Relaxed point defects in BaHfTe3 (Pnma)

Each is one defect in a periodic cell, named by the atoms that it adds and removes. Nearby atoms may have rearranged, and its site needn't be the most stable one. Unless it was free, the lattice is the bulk crystal's, which may come from another functional.

Ba in place of one Te atom (Ba13Hf12Te35, charge +4), relaxed in r2SCAN+rVV10:
60
Lattice="9.6954 0 0 0 12.8394 0 0 0 16.025" pbc="T T T"
Te 6.219 5.532 0.168
Te 6.21 9.431 0.167
Hf 1.564 9.566 0.943
Hf 1.54 5.429 0.954
Hf 1.817 1.062 1.279
Te 9.479 3.106 1.582
Te 9.473 11.862 1.588
Te 9.385 7.5 1.724
Ba 5.522 3.199 2.859
Ba 5.527 11.769 2.851
Ba 5.343 7.488 2.973
Te 2.729 5.283 3.421
Te 2.731 9.692 3.423
Te 2.89 1.065 3.693
Te 7.641 1.066 4.536
Te 7.624 5.367 4.525
Te 7.623 9.602 4.525
Ba 0.597 3.236 5.286
Ba 0.663 7.489 5.274
Ba 0.592 11.745 5.283
Te 4.55 3.232 6.319
Te 4.552 11.747 6.319
Te 4.497 7.486 6.35
Hf 6.377 1.068 7.009
Hf 6.403 5.391 7.029
Hf 6.398 9.579 7.026
Te 1.672 1.064 7.89
Te 8.056 3.274 7.983
Te 1.62 5.343 8.002
Te 1.619 9.624 8
Te 8.056 11.714 7.978
Te 8.071 7.496 8.064
Hf 3.286 3.224 8.954
Hf 3.28 7.498 9.037
Hf 3.282 11.769 8.955
Te 5.166 1.071 9.702
Te 5.144 5.325 9.74
Te 5.145 9.658 9.741
Ba 8.908 1.067 10.297
Ba 9.06 5.366 10.741
Ba 9.06 9.608 10.744
Te 2.016 3.108 11.509
Te 2.054 7.491 11.531
Te 2.019 11.875 11.51
Te 6.912 7.492 12.61
Te 7.256 3.114 12.673
Te 7.256 11.863 12.682
Ba 4.556 1.069 13.129
Ba 4.216 5.309 13.143
Ba 4.217 9.661 13.154
Ba 0.527 1.078 13.881
Te 0.214 9.654 14.349
Te 0.193 5.319 14.363
Hf 8.135 7.492 15.077
Hf 7.836 3.589 15.331
Hf 7.857 11.363 15.33
Te 3.12 3.094 15.831
Te 3.139 11.885 15.836
Te 3.17 7.487 15.857
Te 6.652 1.052 16.016

Ba in place of one Te atom (Ba13Hf12Te35, charge +3, atomic moments summing to 0.6 μB), loosely relaxed in r2SCAN+rVV10:
60
Lattice="9.6954 0 0 0 12.8394 0 0 0 16.025" pbc="T T T"
Te 6.198 5.516 0.179
Te 6.201 9.452 0.176
Hf 1.518 5.439 0.927
Hf 1.541 9.565 0.917
Hf 1.809 1.064 1.283
Te 9.475 3.112 1.609
Te 9.47 11.858 1.613
Te 9.376 7.499 1.75
Ba 5.539 3.197 2.8
Ba 5.54 11.771 2.801
Ba 5.344 7.486 2.936
Te 2.737 5.274 3.401
Te 2.739 9.697 3.403
Te 2.903 1.064 3.691
Te 7.637 1.065 4.544
Te 7.617 5.362 4.529
Te 7.616 9.606 4.53
Ba 0.674 7.49 5.249
Ba 0.602 3.239 5.271
Ba 0.599 11.739 5.27
Te 4.549 3.23 6.318
Te 4.5 7.485 6.338
Te 4.55 11.747 6.321
Hf 6.375 1.066 7.015
Hf 6.402 5.387 7.032
Hf 6.397 9.58 7.03
Te 1.663 1.063 7.889
Te 8.061 3.273 7.985
Te 1.615 5.341 8.002
Te 1.615 9.623 7.999
Te 8.061 11.713 7.982
Te 8.071 7.494 8.066
Hf 3.281 3.223 8.958
Hf 3.282 7.497 9.028
Hf 3.276 11.771 8.963
Te 5.162 1.071 9.706
Te 5.139 5.322 9.739
Te 5.14 9.658 9.741
Ba 8.896 1.067 10.318
Ba 9.055 5.371 10.771
Ba 9.054 9.601 10.774
Te 2.02 3.1 11.508
Te 2.07 7.491 11.522
Te 2.016 11.884 11.513
Te 6.893 7.491 12.615
Te 7.237 3.127 12.671
Te 7.247 11.857 12.679
Ba 4.567 1.067 13.156
Ba 4.217 5.31 13.173
Ba 4.222 9.663 13.183
Ba 0.484 1.09 13.903
Te 0.228 5.352 14.337
Te 0.238 9.615 14.332
Hf 8.095 7.478 15.12
Hf 7.879 3.635 15.33
Hf 7.905 11.321 15.326
Te 3.111 3.086 15.835
Te 3.127 11.896 15.834
Te 3.173 7.491 15.872
Te 6.699 1.055 15.986

Ba in place of one Hf atom (Ba13Hf11Te36, charge -2), loosely relaxed in r2SCAN+rVV10:
60
Lattice="9.6954 0 0 0 12.8394 0 0 0 16.025" pbc="T T T"
Te 6.469 1.058 0.1
Hf 1.556 5.367 0.87
Hf 1.561 9.631 0.873
Ba 1.506 1.076 1.144
Te 9.415 7.487 1.669
Te 9.204 11.415 1.747
Te 9.188 3.581 1.752
Ba 5.499 7.488 2.72
Ba 5.519 3.231 2.765
Ba 5.51 11.741 2.759
Te 2.794 5.353 3.411
Te 2.788 9.619 3.409
Te 3.039 1.052 3.926
Te 7.657 1.061 4.592
Te 7.614 5.394 4.636
Te 7.614 9.577 4.631
Ba 0.684 3.214 5.204
Ba 0.679 7.487 5.185
Ba 0.674 11.761 5.198
Te 4.595 7.484 6.303
Te 4.654 3.242 6.364
Te 4.654 11.734 6.358
Hf 6.459 1.068 7.117
Hf 6.435 5.376 7.141
Hf 6.434 9.602 7.135
Te 1.613 5.335 7.912
Te 1.612 9.628 7.909
Te 1.596 1.061 7.952
Te 8.128 3.217 8.107
Te 8.143 7.491 8.14
Te 8.126 11.767 8.109
Hf 3.287 3.202 8.932
Hf 3.28 7.488 8.922
Hf 3.282 11.773 8.932
Te 5.116 1.069 9.735
Te 5.1 5.365 9.742
Te 5.101 9.61 9.737
Ba 8.984 1.069 10.816
Ba 9.029 5.316 10.811
Ba 9.025 9.65 10.811
Te 2.066 3.202 11.429
Te 2.013 7.488 11.392
Te 2.064 11.78 11.429
Te 6.934 7.483 12.519
Te 6.839 3.224 12.596
Te 6.837 11.758 12.595
Ba 4.182 5.404 13.193
Ba 4.185 9.569 13.184
Ba 4.135 1.076 13.343
Te 0.154 1.072 14.166
Te 0.262 5.34 14.25
Te 0.263 9.633 14.243
Hf 8.127 3.231 15.097
Hf 8.125 7.493 15.061
Hf 8.145 11.75 15.09
Te 3.326 11.549 15.846
Te 3.354 3.447 15.86
Te 3.216 7.495 15.922
Te 6.403 5.414 15.995
Te 6.405 9.549 15.985

Hf in place of one Te atom (Ba12Hf13Te35, charge +2), relaxed in r2SCAN+rVV10:
60
Lattice="9.6954 0 0 0 12.8394 0 0 0 16.025" pbc="T T T"
Te 6.479 1.085 0.098
Te 6.269 5.361 0.101
Te 6.267 9.522 0.176
Hf 1.378 1.078 0.833
Hf 1.543 5.346 0.881
Hf 1.514 9.515 1.004
Te 9.357 3.211 1.665
Te 9.377 7.427 1.738
Te 9.433 11.693 1.906
Ba 5.399 3.174 2.773
Ba 5.515 11.781 2.783
Ba 5.429 7.464 2.852
Te 2.716 1.006 3.297
Te 2.74 5.325 3.391
Te 2.795 9.654 3.43
Te 7.639 1.079 4.541
Te 7.621 5.341 4.53
Te 7.624 9.625 4.573
Ba 0.686 3.209 5.19
Ba 0.665 7.495 5.243
Ba 0.67 11.78 5.282
Te 4.548 3.235 6.316
Te 4.546 7.546 6.335
Te 4.594 11.808 6.27
Hf 6.448 1.148 7.034
Hf 6.394 5.394 7.009
Hf 6.455 9.638 7.068
Te 1.694 1.104 7.918
Te 8.098 3.315 7.999
Te 1.638 5.376 7.983
Te 1.653 9.663 7.986
Te 8.106 11.816 8.033
Te 8.087 7.511 8.065
Hf 3.382 11.822 8.82
Hf 3.309 3.275 9.008
Hf 3.305 7.521 8.996
Te 5.189 1.092 9.718
Te 5.174 5.385 9.722
Te 5.176 9.715 9.76
Ba 9.055 1.242 10.5
Ba 9.039 9.654 10.708
Ba 9.094 5.407 10.81
Te 2.082 3.167 11.515
Te 2.087 7.585 11.505
Te 2.059 11.888 11.47
Te 7.055 3.254 12.588
Te 6.931 7.555 12.591
Te 7.655 12.077 12.787
Ba 4.512 1.117 13.188
Ba 4.21 5.354 13.184
Ba 4.328 9.635 13.207
Hf 0.732 12.156 13.958
Te 0.184 5.376 14.327
Te 0.221 9.452 14.391
Hf 7.978 3.44 15.195
Hf 8.022 7.522 15.154
Hf 8.051 11.605 15.549
Te 3.03 11.792 15.715
Te 3.045 3.121 15.766
Te 3.195 7.478 15.912

Hf in place of one Te atom (Ba12Hf13Te35, charge +4), relaxed in r2SCAN+rVV10:
60
Lattice="9.6954 0 0 0 12.8394 0 0 0 16.025" pbc="T T T"
Te 3.23 3.13 0.01
Te 6.47 5.384 0.041
Te 6.483 9.583 0.047
Hf 1.331 1.076 0.453
Hf 1.543 5.373 0.923
Hf 1.563 9.622 0.916
Te 9.431 3.147 1.686
Te 9.413 7.494 1.686
Te 9.445 11.834 1.677
Ba 5.68 11.709 2.634
Ba 5.684 3.262 2.657
Ba 5.42 7.491 2.767
Te 2.796 5.227 3.407
Te 2.812 9.756 3.407
Te 7.632 1.044 4.484
Te 7.621 9.558 4.546
Te 7.607 5.417 4.556
Ba 0.719 7.487 5.106
Ba 0.467 3.316 5.198
Ba 0.498 11.66 5.152
Te 4.601 3.442 6.143
Te 4.698 11.586 6.206
Te 4.534 7.499 6.273
Hf 3.717 1.095 7.044
Hf 6.768 0.946 7.085
Hf 6.468 5.543 7.098
Hf 6.484 9.436 7.07
Te 1.585 9.56 7.832
Te 1.541 5.421 7.87
Te 1.263 1.055 7.987
Te 7.985 3.288 8.086
Te 8.216 7.499 8.105
Te 8.149 11.651 8.123
Hf 3.263 7.498 8.948
Hf 3.251 3.523 8.953
Hf 3.259 11.467 8.983
Te 4.987 1.059 9.497
Te 5.183 5.441 9.722
Te 5.181 9.566 9.71
Ba 8.892 1.086 10.788
Ba 9.078 5.361 10.842
Ba 9.1 9.613 10.852
Te 2.034 3.159 11.387
Te 2.092 7.492 11.445
Te 2.047 11.844 11.402
Te 6.873 3.233 12.544
Te 6.884 11.764 12.535
Te 6.906 7.491 12.578
Ba 4.213 1.082 13.22
Ba 4.155 5.329 13.255
Ba 4.167 9.652 13.257
Te 0.168 1.074 14.085
Te 0.309 5.317 14.289
Te 0.308 9.666 14.294
Hf 8.197 7.488 15.012
Hf 8.056 11.698 15.042
Hf 8.054 3.286 15.051
Te 6.459 1.064 16.014
Te 3.236 7.493 15.956
Te 3.23 11.867 16.022

Hf in place of one Te atom (Ba12Hf13Te35, charge +6), loosely relaxed in r2SCAN+rVV10:
60
Lattice="9.6954 0 0 0 12.8394 0 0 0 16.025" pbc="T T T"
Te 7.196 1.06 0.223
Hf 1.403 5.538 0.925
Hf 1.408 9.415 0.914
Hf 0.633 1.064 1.438
Te 9.215 7.477 1.792
Te 9.191 3.657 2.1
Te 9.222 11.318 2.102
Ba 5.459 7.491 2.749
Ba 5.619 3.198 2.881
Ba 5.609 11.781 2.893
Te 2.638 1.063 3.23
Te 2.843 5.257 3.259
Te 2.826 9.705 3.267
Te 7.79 1.069 4.554
Te 7.586 5.461 4.622
Te 7.594 9.512 4.619
Ba 0.763 3.264 5.335
Ba 0.744 7.489 5.271
Ba 0.761 11.714 5.338
Te 4.564 3.195 6.307
Te 4.454 7.491 6.32
Te 4.565 11.785 6.31
Hf 6.456 1.059 6.993
Hf 6.367 5.418 7.077
Hf 6.367 9.545 7.075
Te 1.802 1.062 7.879
Te 8.069 3.323 7.926
Te 8.072 11.668 7.928
Te 1.682 5.32 8.078
Te 8.075 7.495 8.096
Te 1.678 9.644 8.082
Hf 3.398 3.213 8.917
Hf 3.389 11.78 8.921
Hf 3.373 7.503 9.014
Te 5.267 1.067 9.744
Te 5.19 5.284 9.826
Te 5.196 9.697 9.827
Ba 8.976 1.07 10.065
Ba 9.038 5.37 10.758
Ba 9.029 9.61 10.758
Te 2.029 7.498 11.462
Te 2.066 2.977 11.589
Te 2.061 12.013 11.589
Te 6.743 7.495 12.577
Te 8.007 2.836 12.806
Te 8.011 12.153 12.815
Ba 4.023 5.367 13.177
Ba 4.015 9.613 13.191
Hf 0.767 1.076 13.313
Ba 4.997 1.07 13.28
Te 0.242 5.728 14.29
Te 0.228 9.272 14.278
Hf 7.881 7.489 15.077
Hf 8.439 3.588 15.439
Te 1.824 2.789 15.472
Hf 8.423 11.381 15.453
Te 1.869 12.188 15.486
Te 3.224 7.488 15.944
Te 6.226 5.221 15.979
Te 6.226 9.736 15.978

Hf in place of one Te atom (Ba12Hf13Te35, charge +3, atomic moments summing to 0.5 μB), loosely relaxed in r2SCAN+rVV10:
60
Lattice="9.6954 0 0 0 12.8394 0 0 0 16.025" pbc="T T T"
Te 6.54 1.053 0.063
Te 6.235 5.381 0.117
Te 6.232 9.486 0.163
Hf 1.492 1.114 0.941
Hf 1.531 5.354 0.903
Hf 1.495 9.501 1.019
Te 9.359 3.186 1.657
Te 9.356 7.439 1.756
Te 9.437 11.743 1.853
Ba 5.445 3.177 2.791
Ba 5.551 11.789 2.799
Ba 5.405 7.471 2.886
Te 2.755 1.031 3.358
Te 2.736 5.315 3.397
Te 2.788 9.683 3.425
Te 7.646 1.091 4.547
Te 7.621 5.354 4.526
Te 7.631 9.622 4.568
Ba 0.656 3.229 5.219
Ba 0.666 7.498 5.249
Ba 0.64 11.78 5.292
Te 4.551 3.247 6.304
Te 4.534 7.557 6.328
Te 4.599 11.804 6.258
Hf 6.444 1.166 7.037
Hf 6.385 5.41 7.003
Hf 6.458 9.632 7.069
Te 1.696 1.1 7.904
Te 8.092 3.321 7.997
Te 1.635 5.375 7.991
Te 8.1 7.511 8.045
Te 1.646 9.669 7.987
Te 8.099 11.82 8.034
Hf 3.391 11.815 8.784
Hf 3.311 3.27 9.004
Hf 3.302 7.519 8.994
Te 5.191 1.081 9.719
Te 5.168 5.389 9.72
Te 5.175 9.718 9.754
Ba 9.07 1.236 10.484
Ba 9.014 9.652 10.673
Ba 9.093 5.415 10.795
Te 2.09 3.166 11.521
Te 2.072 7.582 11.499
Te 2.082 11.886 11.479
Te 7.059 3.269 12.599
Te 6.923 7.568 12.59
Te 7.698 12.103 12.798
Ba 4.518 1.088 13.171
Ba 4.203 5.365 13.163
Ba 4.303 9.645 13.179
Hf 0.74 12.067 13.908
Te 0.174 5.356 14.332
Te 0.225 9.404 14.389
Hf 7.931 3.495 15.206
Hf 8.001 7.48 15.152
Hf 8.024 11.496 15.526
Te 3.015 11.816 15.709
Te 3.074 3.132 15.783
Te 3.169 7.486 15.922

Hf in place of one Te atom (Ba12Hf13Te35, charge +5, atomic moments summing to 0.5 μB), loosely relaxed in r2SCAN+rVV10:
60
Lattice="9.6954 0 0 0 12.8394 0 0 0 16.025" pbc="T T T"
Te 6.164 5.239 0.041
Te 6.196 9.73 0.047
Te 6.58 1.043 0.173
Hf 1.434 5.424 0.901
Hf 1.431 9.515 0.897
Hf 1.344 1.087 1.13
Te 9.292 7.482 1.76
Te 9.363 3.301 1.92
Te 9.385 11.69 1.931
Ba 5.411 7.493 2.816
Ba 5.546 3.202 2.896
Ba 5.562 11.763 2.898
Te 2.788 5.282 3.311
Te 2.772 9.686 3.31
Te 2.787 1.069 3.408
Te 7.695 1.068 4.589
Te 7.602 5.392 4.576
Te 7.619 9.57 4.582
Ba 0.696 3.26 5.311
Ba 0.7 7.485 5.277
Ba 0.695 11.726 5.314
Te 4.54 3.22 6.321
Te 4.448 7.493 6.334
Te 4.535 11.757 6.335
Hf 6.402 1.057 7.009
Hf 6.38 5.418 7.038
Hf 6.377 9.548 7.039
Te 1.77 1.064 7.863
Te 8.053 3.319 7.943
Te 8.048 11.674 7.951
Te 1.629 5.326 8.084
Te 8.069 7.494 8.077
Te 1.634 9.643 8.082
Hf 3.351 3.226 8.926
Hf 3.315 7.505 9.04
Hf 3.34 11.781 8.952
Te 5.231 1.072 9.743
Te 5.16 5.299 9.807
Te 5.158 9.679 9.814
Ba 8.995 1.074 10.097
Ba 8.991 5.383 10.788
Ba 8.996 9.6 10.781
Te 1.99 7.489 11.494
Te 2.001 2.974 11.586
Te 2.013 12.007 11.58
Te 6.743 7.494 12.626
Te 7.978 2.805 12.805
Te 8.042 12.201 12.823
Ba 4.901 1.051 13.165
Ba 4.032 5.343 13.174
Ba 4.02 9.614 13.188
Hf 0.855 1.086 13.467
Te 0.125 5.544 14.377
Te 0.127 9.404 14.357
Hf 7.91 7.492 15.141
Te 2.584 2.931 15.407
Te 2.535 12.071 15.381
Hf 8.13 3.414 15.469
Hf 8.173 11.556 15.485
Te 3.163 7.493 15.923

Hf in place of one Ba atom (Ba11Hf13Te36, charge +2), loosely relaxed in r2SCAN+rVV10:
60
Lattice="9.6954 0 0 0 12.8394 0 0 0 16.025" pbc="T T T"
Te 6.426 1.066 0.088
Te 6.347 5.4 0.113
Te 6.343 9.559 0.116
Hf 1.546 5.393 0.862
Hf 1.547 9.591 0.867
Hf 1.503 1.073 1.037
Te 9.426 3.243 1.68
Te 9.437 7.49 1.71
Te 9.428 11.731 1.669
Ba 5.581 3.196 2.789
Ba 5.575 11.79 2.791
Ba 5.446 7.484 2.858
Te 2.799 5.283 3.337
Te 2.798 9.69 3.343
Te 2.822 1.067 3.423
Te 7.671 1.07 4.584
Te 7.674 5.37 4.581
Te 7.67 9.603 4.578
Ba 0.673 3.215 5.254
Ba 0.742 7.489 5.27
Ba 0.665 11.77 5.253
Te 4.605 3.221 6.288
Te 4.557 7.49 6.335
Te 4.604 11.766 6.291
Hf 6.465 1.071 7.102
Hf 6.46 5.384 7.085
Hf 6.457 9.596 7.084
Te 1.645 1.063 7.992
Te 1.646 5.3 8.037
Te 1.643 9.668 8.039
Te 8.131 3.236 8.072
Te 8.139 7.5 8.102
Te 8.128 11.759 8.073
Hf 3.409 3.173 8.876
Hf 3.41 11.81 8.878
Hf 3.297 7.492 9.019
Te 5.2 1.073 9.742
Te 5.165 5.341 9.74
Te 5.165 9.643 9.737
Ba 8.942 1.069 10.733
Ba 9.052 5.317 10.85
Ba 9.064 9.67 10.853
Te 2.086 7.488 11.513
Te 2.172 3.053 11.578
Te 2.171 11.933 11.574
Te 6.894 3.137 12.592
Te 6.921 7.495 12.587
Te 6.889 11.842 12.592
Ba 4.269 5.285 13.213
Ba 4.251 9.689 13.207
Hf 2.564 1.071 13.59
Te 0.202 5.339 14.299
Te 0.2 9.648 14.306
Te 9.689 1.064 14.367
Hf 7.93 3.338 15.113
Hf 8.125 7.493 15.068
Hf 7.906 11.64 15.115
Te 3.177 3.037 15.719
Te 3.197 11.951 15.732
Te 3.22 7.491 15.866

Hf in place of one Ba atom (Ba11Hf13Te36, charge +1, atomic moments summing to 0.6 μB), loosely relaxed in r2SCAN+rVV10:
60
Lattice="9.6954 0 0 0 12.8394 0 0 0 16.025" pbc="T T T"
Te 6.43 1.061 0.084
Te 6.349 5.392 0.127
Te 6.337 9.559 0.123
Hf 1.528 5.407 0.844
Hf 1.536 9.602 0.844
Hf 1.498 1.084 0.994
Te 9.413 3.232 1.696
Te 9.427 7.497 1.719
Te 9.418 11.743 1.685
Ba 5.58 3.191 2.764
Ba 5.449 7.482 2.839
Ba 5.577 11.787 2.767
Te 2.797 5.291 3.33
Te 2.803 9.684 3.333
Te 2.83 1.067 3.394
Te 7.674 1.071 4.589
Te 7.671 5.365 4.59
Te 7.671 9.606 4.586
Ba 0.683 3.215 5.228
Ba 0.744 7.491 5.246
Ba 0.679 11.769 5.226
Te 4.608 3.22 6.295
Te 4.56 7.493 6.328
Te 4.606 11.767 6.297
Hf 6.469 1.075 7.107
Hf 6.459 5.391 7.093
Hf 6.457 9.601 7.091
Te 1.641 1.065 7.977
Te 1.646 5.3 8.027
Te 1.645 9.666 8.035
Te 8.134 3.236 8.077
Te 8.142 7.499 8.111
Te 8.135 11.76 8.076
Hf 3.402 3.167 8.88
Hf 3.403 11.809 8.887
Hf 3.302 7.485 9.01
Te 5.201 1.072 9.744
Te 5.164 5.336 9.742
Te 5.162 9.644 9.739
Ba 8.938 1.069 10.755
Ba 9.049 5.316 10.861
Ba 9.059 9.666 10.867
Te 2.089 7.488 11.501
Te 2.175 3.053 11.58
Te 2.168 11.932 11.579
Te 6.894 3.15 12.603
Te 6.917 7.494 12.594
Te 6.891 11.832 12.608
Ba 4.264 5.29 13.228
Ba 4.249 9.691 13.223
Hf 2.573 1.079 13.627
Te 9.68 1.065 14.349
Te 0.205 5.343 14.291
Te 0.205 9.636 14.293
Hf 7.947 3.341 15.135
Hf 8.122 7.483 15.092
Hf 7.932 11.616 15.139
Te 3.176 3.059 15.719
Te 3.184 11.93 15.726
Te 3.217 7.494 15.865
